Relaxed surfaces of AlFe7Co8 (Pm-3m)

Miller indices refer to the conventional cell with roughly a = 5.7 Å. A slab's termination, or an adsorbate's site, needn't be the most stable one. Unless it was free, the lattice is the bulk crystal's, which may come from another functional.

A (110) slab (3 Al, 24 Co and 21 Fe atoms, net moment 102.1 μB), relaxed in r2SCAN with the first 16 atoms held:
48
Lattice="5.6761 0 0 0 8.0272 0 0 0 24.1948" pbc="T T F"
Co 1.434 0 11.125
Co 4.242 0 11.125
Fe 0 2.007 11.104
Fe 2.838 2.007 11.104
Co 1.434 4.014 11.084
Co 4.242 4.014 11.084
Fe 0 6.02 11.104
Fe 2.838 6.02 11.104
Fe 0 0 13.111
Fe 2.838 0 13.111
Co 1.434 1.986 13.111
Co 4.242 1.986 13.111
Al 0 4.014 13.111
Fe 2.838 4.014 13.111
Co 1.434 6.041 13.111
Co 4.242 6.041 13.111
Co 1.448 0 7.141
Co 4.228 0 7.141
Fe 0 1.986 7.121
Fe 2.838 2.011 7.088
Fe 0 6.041 7.121
Fe 2.838 6.016 7.088
Co 1.409 4.014 7.162
Co 4.267 4.014 7.162
Al 0 0 9.105
Fe 2.838 0 9.075
Co 1.437 2.027 9.103
Co 4.239 2.027 9.103
Fe 0 4.014 9.081
Fe 2.838 4.014 9.076
Co 1.437 6.001 9.103
Co 4.239 6.001 9.103
Co 1.431 0 15.094
Co 4.245 0 15.094
Fe 0 2.008 15.131
Fe 2.838 2.01 15.132
Co 1.438 4.014 15.132
Co 4.238 4.014 15.132
Fe 0 6.02 15.131
Fe 2.838 6.017 15.132
Co 1.429 2.043 17.043
Co 4.247 2.043 17.043
Co 1.429 5.984 17.043
Co 4.247 5.984 17.043
Fe 2.838 0 17.094
Fe 0 4.014 17.124
Fe 2.838 4.014 17.121
Al 0 0 17.199

A (100) slab (2 Al, 16 Co and 14 Fe atoms, net moment 69.4 μB), relaxed in r2SCAN with the first 16 atoms held:
32
Lattice="5.6761 0 0 0 5.6761 0 0 0 24.0585" pbc="T T F"
Co 1.434 1.434 9.879
Co 4.242 1.434 9.879
Co 1.434 4.242 9.879
Co 4.242 4.242 9.879
Al 0 0 11.312
Fe 2.838 0 11.312
Fe 0 2.838 11.312
Fe 2.838 2.838 11.312
Co 1.434 1.434 12.746
Co 4.242 1.434 12.746
Co 1.434 4.242 12.746
Co 4.242 4.242 12.746
Fe 0 0 14.15
Fe 2.838 0 14.15
Fe 0 2.838 14.15
Fe 2.838 2.838 14.15
Co 1.382 1.382 7.14
Co 4.294 1.382 7.14
Co 1.382 4.294 7.14
Co 4.294 4.294 7.14
Fe 2.838 0 8.418
Fe 0 2.838 8.418
Fe 2.838 2.838 8.395
Fe 0 0 8.459
Co 1.429 1.429 15.588
Co 4.247 1.429 15.588
Co 1.429 4.247 15.588
Co 4.247 4.247 15.588
Fe 2.838 0 16.925
Fe 0 2.838 16.925
Fe 2.838 2.838 16.935
Al 0 0 17.049

A (210) slab (5 Al, 40 Co and 35 Fe atoms, net moment 172.4 μB), relaxed in r2SCAN with the first 28 atoms held:
80
Lattice="5.6761 0 0 0 12.6921 0 0 0 26.8059" pbc="T T F"
Fe 0 0 11.493
Fe 2.838 0 11.493
Fe 0 6.346 11.493
Fe 2.838 6.346 11.493
Co 1.434 1.897 12.147
Co 4.242 1.897 12.147
Co 1.434 8.23 12.121
Co 4.242 8.23 12.121
Fe 0 3.808 12.762
Fe 2.838 3.808 12.762
Al 0 10.154 12.762
Fe 2.838 10.154 12.762
Co 1.434 5.718 13.377
Co 4.242 5.718 13.377
Co 1.434 12.077 13.403
Co 4.242 12.077 13.403
Fe 0 1.269 14.031
Fe 2.838 1.269 14.031
Fe 0 7.615 14.031
Fe 2.838 7.615 14.031
Co 1.434 3.153 14.659
Co 4.242 3.153 14.659
Co 1.434 9.513 14.685
Co 4.242 9.513 14.685
Al 0 5.077 15.3
Fe 2.838 5.077 15.3
Fe 0 11.423 15.3
Fe 2.838 11.423 15.3
Co 1.396 12.069 7.183
Co 4.28 12.069 7.183
Fe 2.838 1.229 7.714
Al 0 7.614 7.722
Fe 0 1.263 7.756
Fe 2.838 7.625 7.799
Co 1.459 3.14 8.374
Co 4.218 3.14 8.374
Co 1.427 9.53 8.368
Co 4.249 9.53 8.368
Fe 0 5.034 8.903
Fe 2.838 5.054 8.9
Fe 0 11.423 8.939
Fe 2.838 11.413 8.932
Co 1.438 0.614 9.617
Co 4.238 0.614 9.617
Co 1.429 6.955 9.599
Co 4.247 6.955 9.599
Al 0 2.543 10.237
Fe 2.838 2.547 10.208
Fe 0 8.901 10.214
Fe 2.838 8.894 10.214
Co 1.432 4.472 10.855
Co 4.244 4.472 10.855
Co 1.437 10.798 10.855
Co 4.239 10.798 10.855
Co 1.429 0.627 15.932
Co 4.247 0.627 15.932
Co 1.438 6.999 15.915
Co 4.238 6.999 15.915
Fe 0 2.541 16.59
Fe 2.838 2.533 16.585
Fe 0 8.876 16.569
Fe 2.838 8.874 16.571
Co 1.441 4.447 17.197
Co 4.235 4.447 17.197
Co 1.43 10.79 17.214
Co 4.246 10.79 17.214
Fe 0 6.356 17.831
Fe 2.838 0.022 17.869
Fe 2.838 6.37 17.851
Al 0 0.022 17.953
Co 1.437 2.011 18.424
Co 4.239 2.011 18.424
Co 1.413 8.276 18.419
Co 4.263 8.276 18.419
Fe 0 10.112 19.014
Fe 2.838 10.095 19.021
Fe 0 3.872 19.082
Fe 2.838 3.873 19.077
Co 1.413 5.759 19.607
Co 4.263 5.759 19.607

A (211) slab (5 Al, 40 Co and 35 Fe atoms, net moment 172.3 μB), relaxed in r2SCAN with the first 32 atoms held:
80
Lattice="8.0272 0 0 0 9.8313 0 0 0 24.6037" pbc="T T F"
Co 4.014 4.105 10.534
Fe 0 1.639 10.558
Fe 4.014 1.639 10.558
Co 0 4.071 10.558
Al 0 6.554 10.558
Fe 4.014 6.554 10.558
Co 0 9.037 10.558
Co 4.014 9.004 10.582
Fe 2.007 0 11.717
Fe 6.02 0 11.717
Co 1.986 2.449 11.705
Co 6.041 2.449 11.705
Fe 2.007 4.916 11.717
Fe 6.02 4.916 11.717
Co 2.028 7.382 11.729
Co 6 7.382 11.729
Co 0 0.828 12.851
Co 4.014 0.794 12.875
Fe 0 3.277 12.875
Al 4.014 3.277 12.875
Co 0 5.726 12.899
Co 4.014 5.76 12.875
Fe 0 8.193 12.875
Fe 4.014 8.193 12.875
Fe 2.007 1.639 14.034
Fe 6.02 1.639 14.034
Co 1.986 4.105 14.046
Co 6.041 4.105 14.046
Fe 2.007 6.554 14.034
Fe 6.02 6.554 14.034
Co 2.028 9.004 14.022
Co 6 9.004 14.022
Fe 1.989 1.558 7.185
Fe 6.038 1.558 7.185
Co 1.983 4.046 7.226
Co 6.044 4.046 7.226
Fe 2.014 6.463 7.163
Fe 6.013 6.463 7.163
Co 1.921 8.921 7.219
Co 6.106 8.921 7.219
Fe 0 0.037 8.18
Co 0 2.463 8.227
Co 4.014 2.487 8.23
Fe 0 4.945 8.214
Fe 4.014 4.914 8.161
Co 4.014 7.329 8.226
Co 0 7.394 8.192
Al 4.014 9.823 8.159
Co 2.002 0.829 9.42
Co 6.026 0.829 9.42
Fe 2.009 3.282 9.402
Fe 6.018 3.282 9.402
Co 2.037 5.725 9.401
Co 5.99 5.725 9.401
Fe 2.002 8.19 9.403
Fe 6.025 8.19 9.403
Co 4.014 7.385 15.139
Co 0 2.48 15.178
Co 4.014 2.451 15.206
Fe 0 4.91 15.197
Fe 4.014 4.913 15.196
Co 0 7.345 15.174
Al 0 9.825 15.173
Fe 4.014 9.825 15.192
Co 1.98 5.719 16.332
Co 6.048 5.719 16.332
Co 2.03 0.823 16.372
Co 5.998 0.823 16.372
Fe 2.002 3.261 16.414
Fe 6.026 3.261 16.414
Fe 2.001 8.177 16.408
Fe 6.026 8.177 16.408
Fe 0 1.69 17.399
Fe 4.014 1.711 17.418
Co 0 4.108 17.379
Co 4.014 4.135 17.374
Fe 0 6.628 17.413
Co 0 9.008 17.41
Co 4.014 9.087 17.371
Al 4.014 6.628 17.477
